Relaxed structures from a DFT study of the bcc Mo(110) / 4 atomic planes of rock-salt HfN(001) / bcc Mo(110) junction

They can include metastable forms and reference structures, such as a clean host or a free molecule. Learned potentials proposed many of the starting structures, and made any amorphous part.

The stack (Hf20Mo70N20), relaxed in r2SCAN under constraints:
110
Lattice="4.479 0 0 -2.2395 11.1229 0 0 0 43" pbc="T T F"
Mo 2.24 0 6.5
Mo 0 1.589 6.5
Mo 2.24 3.178 6.5
Mo 0 4.767 6.5
Mo 2.24 6.356 6.5
Mo 0 7.945 6.5
Mo 2.24 9.534 6.5
Mo 0 0 8.715
Mo 2.24 1.589 8.715
Mo 0 3.178 8.715
Mo 2.24 4.767 8.715
Mo 0 6.356 8.715
Mo 2.24 7.945 8.715
Mo 0 9.534 8.715
Mo 2.239 3.147 10.898
Mo 0 4.767 10.865
Mo 2.24 6.386 10.898
Mo -0.001 1.547 10.954
Mo 0.001 7.986 10.954
Mo 2.24 9.553 10.996
Mo -0.001 11.104 10.996
Mo -0.001 3.113 13.047
Mo 2.24 4.767 12.966
Mo 0.001 6.421 13.046
Mo 2.239 1.559 13.212
Mo 2.24 7.975 13.211
Mo 0 9.545 13.325
Mo 2.24 11.111 13.326
Mo 0 4.767 14.96
Mo 2.24 3.29 15.178
Mo 2.24 6.244 15.177
Mo 0.001 1.776 15.42
Mo 0 7.758 15.418
Mo 2.242 0.094 15.63
Mo 2.238 9.438 15.63
Hf 0 4.765 17.612
Hf 2.24 2.501 17.832
Hf 2.241 7.028 17.832
Hf 0.001 0.297 17.873
Hf 0.001 9.232 17.873
N 2.241 0.306 18.036
N 2.241 9.223 18.036
N 0.001 2.545 18.079
N 2.24 4.765 18.114
N 0.001 6.985 18.081
N 0.001 0.324 20.223
Hf 0 2.55 20.246
N 2.24 2.548 20.234
Hf 2.24 4.764 20.21
Hf 0.001 6.979 20.247
N 2.241 6.981 20.235
N 0.001 9.205 20.224
Hf 2.24 0.315 20.273
N 0.001 4.765 20.274
Hf 2.241 9.214 20.273
Hf 0.001 0.315 22.565
N 2.24 0.324 22.614
N 0 2.548 22.603
Hf 2.24 2.55 22.591
Hf 0.001 4.764 22.629
N 2.24 4.765 22.565
N 0.001 6.981 22.604
Hf 2.241 6.979 22.592
Hf 0.001 9.214 22.565
N 2.241 9.205 22.614
N 0 4.764 24.725
N 0.001 0.306 24.802
N 2.24 2.545 24.758
N 2.24 6.985 24.758
N 0.001 9.223 24.802
Hf 2.24 0.298 24.965
Hf 0 2.501 25.006
Hf 0.001 7.028 25.006
Hf 2.24 9.232 24.965
Hf 2.239 4.765 25.227
Mo 0.002 0.093 27.208
Mo -0.002 9.437 27.208
Mo 2.24 1.775 27.419
Mo 2.239 7.756 27.42
Mo 0 3.288 27.661
Mo 0 6.242 27.662
Mo 2.239 4.766 27.879
Mo 2.239 9.544 29.512
Mo 0 11.11 29.512
Mo -0.001 1.558 29.626
Mo 0 7.973 29.627
Mo 2.238 3.112 29.792
Mo 2.24 6.419 29.792
Mo 0 4.765 29.873
Mo 0 9.551 31.841
Mo 2.238 11.103 31.841
Mo 2.238 1.546 31.883
Mo -0.001 3.146 31.94
Mo 0 6.385 31.94
Mo 2.24 7.985 31.884
Mo 2.239 4.765 31.973
Mo -0.001 1.587 34.123
Mo 2.239 3.176 34.123
Mo -0.001 4.765 34.123
Mo 2.239 6.354 34.123
Mo -0.001 7.943 34.123
Mo 2.239 9.532 34.123
Mo -0.001 11.121 34.123
Mo 2.239 1.587 36.338
Mo -0.001 3.176 36.338
Mo 2.239 4.765 36.338
Mo -0.001 6.354 36.338
Mo 2.239 7.943 36.338
Mo -0.001 9.532 36.338
Mo 2.239 11.121 36.338

The stack (Hf20Mo70N20), relaxed in r2SCAN under constraints:
110
Lattice="4.479 0 0 -2.2395 11.1229 0 0 0 43" pbc="T T F"
Mo 2.24 0 6.5
Mo 0 1.589 6.5
Mo 2.24 3.178 6.5
Mo 0 4.767 6.5
Mo 2.24 6.356 6.5
Mo 0 7.945 6.5
Mo 2.24 9.534 6.5
Mo 0 0 8.715
Mo 2.24 1.589 8.715
Mo 0 3.178 8.715
Mo 2.24 4.767 8.715
Mo 0 6.356 8.715
Mo 2.24 7.945 8.715
Mo 0 9.534 8.715
Mo -0.001 1.56 10.902
Mo 2.24 3.177 10.866
Mo 0.001 4.794 10.897
Mo 2.241 6.396 10.951
Mo 0.001 7.963 10.995
Mo 2.239 9.519 11
Mo -0.001 11.085 10.956
Mo 0 3.178 12.967
Mo 2.241 4.822 13.045
Mo 2.239 1.531 13.057
Mo 0 6.387 13.198
Mo 2.239 11.098 13.209
Mo 2.24 7.954 13.321
Mo 0 9.526 13.335
Mo 2.239 3.188 14.985
Mo 0.001 1.699 15.191
Mo 0 4.667 15.183
Mo 2.24 0.183 15.415
Mo 2.239 6.188 15.386
Mo -0.002 7.829 15.633
Mo 2.241 9.628 15.656
Hf 2.239 3.153 17.629
Hf 0 0.907 17.849
Hf 0.001 5.392 17.845
Hf 2.24 7.596 17.882
Hf 0 9.811 17.868
N 0.001 7.598 18.029
N 2.239 9.813 18
N 2.24 0.951 18.117
N -0.002 3.151 18.202
N 2.241 5.339 18.165
N 2.238 7.594 20.236
N -0.001 9.828 20.218
Hf 2.239 9.824 20.21
N 0 0.927 20.281
Hf 2.239 0.937 20.271
Hf -0.001 3.15 20.294
N -0.001 5.363 20.316
Hf 2.239 5.362 20.308
Hf -0.001 7.586 20.254
N 2.239 3.146 20.405
N 2.238 9.82 22.508
Hf -0.001 0.906 22.641
N 2.238 0.916 22.631
N 0 7.603 22.598
Hf 2.239 7.604 22.605
Hf -0.001 9.816 22.618
N -0.001 3.138 22.694
Hf 2.238 3.142 22.703
Hf -0.001 5.38 22.659
N 2.239 5.372 22.677
N 2.24 7.627 24.748
N -0.001 9.815 24.711
N 0.001 0.892 24.794
N 2.24 3.153 24.913
N 0 5.368 24.885
Hf 0 3.155 25.045
Hf 2.24 5.37 25.03
Hf 2.241 0.935 25.064
Hf 0 7.574 25.067
Hf 2.238 9.812 25.284
Mo 2.238 3.34 27.257
Mo 0.002 5.139 27.279
Mo -0.001 1.664 27.5
Mo 2.24 6.782 27.524
Mo 2.238 0.148 27.723
Mo 0 8.304 27.728
Mo 2.239 9.783 27.928
Mo 0 3.443 29.577
Mo 2.24 5.016 29.59
Mo 2.24 1.872 29.704
Mo 0 6.583 29.713
Mo 0.001 0.316 29.856
Mo 2.239 8.148 29.866
Mo 0 9.792 29.945
Mo 2.24 3.45 31.911
Mo -0.001 5.007 31.915
Mo 2.24 0.286 32.01
Mo 0.001 1.885 31.956
Mo 2.238 6.574 31.96
Mo -0.001 8.175 32.014
Mo 2.239 9.792 32.045
Mo 0 0.258 34.195
Mo 2.239 1.847 34.195
Mo 0 3.436 34.195
Mo 2.239 5.024 34.195
Mo 0 6.613 34.195
Mo 2.239 8.202 34.195
Mo 0 9.791 34.195
Mo 2.239 0.258 36.41
Mo 0 1.847 36.41
Mo 2.239 3.436 36.41
Mo 0 5.024 36.41
Mo 2.239 6.613 36.41
Mo 0 8.202 36.41
Mo 2.239 9.791 36.41

The stack (Hf20Mo69N20), relaxed in r2SCAN under constraints:
109
Lattice="4.479 0 0 -2.2395 11.1229 0 0 0 43" pbc="T T F"
Mo 2.24 0 6.5
Mo 0 1.589 6.5
Mo 2.24 3.178 6.5
Mo 0 4.767 6.5
Mo 2.24 6.356 6.5
Mo 0 7.945 6.5
Mo 2.24 9.534 6.5
Mo 0 0 8.715
Mo 2.24 1.589 8.715
Mo 0 3.178 8.715
Mo 2.24 4.767 8.715
Mo 0 6.356 8.715
Mo 2.24 7.945 8.715
Mo 0 9.534 8.715
Mo 2.239 6.328 10.883
Mo 0 7.945 10.887
Mo 2.24 9.562 10.883
Mo 2.24 0.011 10.957
Mo 0 1.605 10.975
Mo 2.24 3.162 10.975
Mo -0.001 4.756 10.957
Mo 2.24 7.945 12.969
Mo -0.002 6.337 13.117
Mo 0.002 9.553 13.117
Mo 0 0.028 13.16
Mo 2.239 4.739 13.16
Mo 2.236 1.578 13.25
Mo 0.003 3.189 13.25
Mo 2.237 6.671 15.121
Mo 2.242 9.219 15.121
Mo -0.001 5.067 15.362
Mo 0.001 10.822 15.362
Mo -0.003 1.498 15.477
Mo 2.242 3.269 15.477
Hf 0 7.945 16.923
N 2.239 7.945 17.333
Hf 2.239 1.301 17.645
Hf 0 3.466 17.645
Hf 2.239 5.65 17.569
N -0.001 5.716 17.637
N 0.001 10.173 17.637
Hf 2.24 10.24 17.568
N 0 1.299 17.743
N 2.239 3.468 17.743
Hf 2.239 7.945 19.732
N 2.24 5.737 19.847
Hf 0 5.764 19.821
N 0 7.945 19.784
Hf 0 10.126 19.821
N 2.239 10.153 19.847
Hf 0 1.255 19.934
N 2.24 1.261 19.938
N 0 3.506 19.938
Hf 2.239 3.512 19.934
N 2.24 7.945 22.061
N 0 1.266 22.247
Hf 2.239 1.257 22.231
Hf 0 3.51 22.231
N 2.24 3.5 22.247
N 0 5.737 22.17
Hf 2.239 5.755 22.172
Hf 0 7.945 22.196
Hf 2.24 10.135 22.172
N 0 10.153 22.17
N 2.239 5.751 24.327
N 0 7.945 24.28
N 2.24 10.139 24.327
N 2.239 1.277 24.445
N 0 3.49 24.445
Hf 0 1.273 24.592
Hf 2.24 3.494 24.592
Hf 0 5.7 24.632
Hf 0 10.19 24.632
Hf 2.239 7.945 24.854
Mo 2.238 1.486 26.816
Mo 0.002 3.282 26.816
Mo 2.24 4.944 27.067
Mo 2.239 10.948 27.067
Mo 0.001 6.46 27.284
Mo 0 9.431 27.284
Mo 2.239 7.946 27.49
Mo 0 1.598 29.137
Mo 2.239 3.17 29.137
Mo 2.24 0.03 29.264
Mo 0 4.738 29.263
Mo 2.239 6.298 29.418
Mo 2.24 9.593 29.418
Mo 0 7.946 29.503
Mo 0.001 0.041 31.514
Mo 2.24 1.607 31.47
Mo -0.001 3.162 31.47
Mo 2.238 4.727 31.514
Mo -0.001 6.327 31.569
Mo 2.24 7.946 31.601
Mo 0.001 9.564 31.569
Mo 2.24 0.001 33.753
Mo 0 1.59 33.753
Mo 2.24 3.179 33.753
Mo 0 4.768 33.753
Mo 2.24 6.357 33.753
Mo 0 7.946 33.753
Mo 2.24 9.535 33.753
Mo 0 0.001 35.967
Mo 2.24 1.59 35.967
Mo 0 3.179 35.967
Mo 2.24 4.768 35.967
Mo 0 6.357 35.967
Mo 2.24 7.946 35.967
Mo 0 9.535 35.967

The stack (Hf20Mo69N20), relaxed in r2SCAN under constraints:
109
Lattice="4.479 0 0 -2.2395 11.1229 0 0 0 43" pbc="T T F"
Mo 2.24 0 6.5
Mo 0 1.589 6.5
Mo 2.24 3.178 6.5
Mo 0 4.767 6.5
Mo 2.24 6.356 6.5
Mo 0 7.945 6.5
Mo 2.24 9.534 6.5
Mo 0 0 8.715
Mo 2.24 1.589 8.715
Mo 0 3.178 8.715
Mo 2.24 4.767 8.715
Mo 0 6.356 8.715
Mo 2.24 7.945 8.715
Mo 0 9.534 8.715
Mo 2.239 3.149 10.899
Mo 0 4.767 10.866
Mo 2.24 6.385 10.898
Mo -0.001 1.548 10.953
Mo 0.001 7.985 10.953
Mo 2.24 9.551 10.997
Mo -0.001 11.106 10.997
Mo -0.001 3.119 13.049
Mo 2.239 4.767 12.964
Mo 0.001 6.415 13.048
Mo 2.239 1.56 13.204
Mo 2.24 7.974 13.203
Mo 0 9.543 13.329
Mo 2.239 11.114 13.33
Mo 0 4.767 14.977
Mo 2.24 3.281 15.183
Mo 2.239 6.253 15.182
Mo 0.001 1.765 15.4
Mo -0.001 7.769 15.399
Mo 2.241 0.103 15.651
Mo 2.238 9.43 15.65
Hf 0 4.766 17.613
Hf 2.239 2.521 17.835
Hf 2.24 7.011 17.834
Hf 0 0.315 17.875
Hf 0 9.216 17.874
N 2.24 0.311 18.021
N 2.239 9.22 18.021
N 0 2.571 18.14
N 0 6.96 18.14
N 2.239 4.766 18.187
N 0 0.321 20.219
Hf 2.24 0.331 20.236
N -0.001 9.21 20.219
Hf 2.239 9.2 20.236
Hf 0 2.576 20.294
N 2.239 2.558 20.297
Hf 2.239 4.766 20.27
Hf 0 6.956 20.294
N 2.24 6.973 20.297
N 0 4.766 20.405
Hf 0 0.333 22.533
N 2.239 0.327 22.529
Hf 0 9.199 22.533
N 2.24 9.205 22.529
N 0 2.557 22.619
Hf 2.239 2.584 22.646
Hf 2.24 6.947 22.646
N 0 6.974 22.619
Hf 0 4.766 22.735
N 2.239 4.766 22.682
N 0 0.289 24.723
N 0 9.243 24.724
Hf 2.24 0.287 24.822
N 2.239 2.537 24.83
N 2.241 6.994 24.83
Hf 2.239 9.245 24.822
Hf -0.001 2.47 24.898
Hf 0.001 7.061 24.898
N 0 4.766 25.133
Hf 2.24 4.766 25.544
Mo 0.003 0.09 26.989
Mo -0.003 9.441 26.989
Mo 2.238 1.888 27.105
Mo 2.241 7.643 27.105
Mo -0.003 3.492 27.346
Mo 0.003 6.04 27.346
Mo 2.243 0.01 29.217
Mo 2.236 9.521 29.217
Mo 0 1.56 29.306
Mo 2.241 6.373 29.35
Mo 0 7.971 29.307
Mo 2.238 3.158 29.35
Mo 0 4.766 29.497
Mo 2.239 1.577 31.51
Mo 2.24 7.955 31.51
Mo 0 9.549 31.492
Mo 2.24 11.106 31.492
Mo 0 3.149 31.583
Mo 2.24 4.766 31.581
Mo 0 6.383 31.583
Mo 2.24 -0.001 33.752
Mo 0 1.588 33.752
Mo 2.24 3.177 33.752
Mo 0 4.766 33.752
Mo 2.24 6.355 33.752
Mo 0 7.944 33.752
Mo 2.24 9.533 33.752
Mo 0 -0.001 35.967
Mo 2.24 1.588 35.967
Mo 0 3.177 35.967
Mo 2.24 4.766 35.967
Mo 0 6.355 35.967
Mo 2.24 7.944 35.967
Mo 0 9.533 35.967

One of the parted halves (Hf20Mo35N20), relaxed in r2SCAN with the first 14 atoms held:
75
Lattice="4.479 0 0 -2.2395 11.1229 0 0 0 43" pbc="T T F"
Mo 2.24 0 6.5
Mo 0 1.589 6.5
Mo 2.24 3.178 6.5
Mo 0 4.767 6.5
Mo 2.24 6.356 6.5
Mo 0 7.945 6.5
Mo 2.24 9.534 6.5
Mo 0 0 8.715
Mo 2.24 1.589 8.715
Mo 0 3.178 8.715
Mo 2.24 4.767 8.715
Mo 0 6.356 8.715
Mo 2.24 7.945 8.715
Mo 0 9.534 8.715
Mo -0.001 1.559 10.9
Mo 2.239 3.178 10.869
Mo 0.001 4.797 10.899
Mo 2.241 6.396 10.955
Mo 0.001 7.962 10.996
Mo 2.239 9.516 10.996
Mo -0.001 11.083 10.955
Mo 0 3.178 12.974
Mo 2.239 1.536 13.053
Mo 2.24 4.82 13.053
Mo 0 6.385 13.205
Mo 2.239 11.093 13.205
Mo 2.24 7.953 13.322
Mo 0 9.525 13.322
Mo 2.24 3.178 14.993
Mo 0 1.696 15.175
Mo 0 4.66 15.176
Mo 2.241 0.175 15.408
Mo 2.238 6.181 15.407
Mo -0.002 7.851 15.637
Mo 2.241 9.627 15.637
Hf 2.239 3.177 17.667
Hf 0 0.928 17.815
Hf -0.001 5.427 17.815
Hf 2.239 7.636 17.855
Hf 0 9.841 17.855
N 2.24 0.959 18.135
N 2.239 5.396 18.135
N -0.001 7.633 18.062
N 2.24 9.845 18.062
N 0 3.177 18.187
N 0 0.954 20.25
N 2.239 7.624 20.221
N 0 9.854 20.221
Hf 2.239 0.97 20.298
Hf 0 3.177 20.292
N 2.239 3.177 20.293
N 0 5.4 20.25
Hf 2.239 5.385 20.298
Hf -0.001 7.62 20.289
Hf 2.239 9.858 20.289
N 0 7.624 22.531
N 2.239 9.853 22.53
Hf 0 0.959 22.597
N 2.239 0.957 22.565
N 0 3.178 22.592
Hf 2.239 3.178 22.619
Hf 0 5.395 22.597
N 2.239 5.398 22.565
Hf 2.24 7.623 22.573
Hf -0.001 9.855 22.573
Hf 2.239 0.948 24.737
Hf 2.239 5.407 24.737
Hf 0 7.63 24.707
Hf 2.239 9.848 24.706
Hf 0 3.177 24.761
N 2.239 7.63 24.939
N 0 9.848 24.939
N 0 0.949 24.96
N 2.239 3.177 24.981
N 0 5.406 24.96

One of the parted halves (Mo35), relaxed in r2SCAN with the first 14 atoms held:
35
Lattice="4.479 0 0 -2.2395 11.1229 0 0 0 43" pbc="T T F"
Mo 0 0.258 34.195
Mo 2.239 1.847 34.195
Mo 0 3.436 34.195
Mo 2.239 5.024 34.195
Mo 0 6.613 34.195
Mo 2.239 8.202 34.195
Mo 0 9.791 34.195
Mo 2.239 0.258 36.41
Mo 0 1.847 36.41
Mo 2.239 3.436 36.41
Mo 0 5.024 36.41
Mo 2.239 6.613 36.41
Mo 0 8.202 36.41
Mo 2.239 9.791 36.41
Mo 2.24 0.258 27.646
Mo -0.001 1.846 27.645
Mo 2.239 3.435 27.646
Mo 0 5.025 27.646
Mo 2.24 6.614 27.646
Mo 0 8.203 27.645
Mo 2.24 9.792 27.645
Mo 0 0.257 29.747
Mo 2.239 1.846 29.747
Mo 0 3.435 29.747
Mo 2.239 5.024 29.747
Mo 0 6.613 29.747
Mo 2.24 8.202 29.747
Mo 0 9.791 29.747
Mo 2.24 0.258 31.977
Mo 0 1.847 31.978
Mo 2.239 3.436 31.978
Mo 0 5.025 31.977
Mo 2.239 6.614 31.977
Mo 0 8.203 31.978
Mo 2.24 9.792 31.978
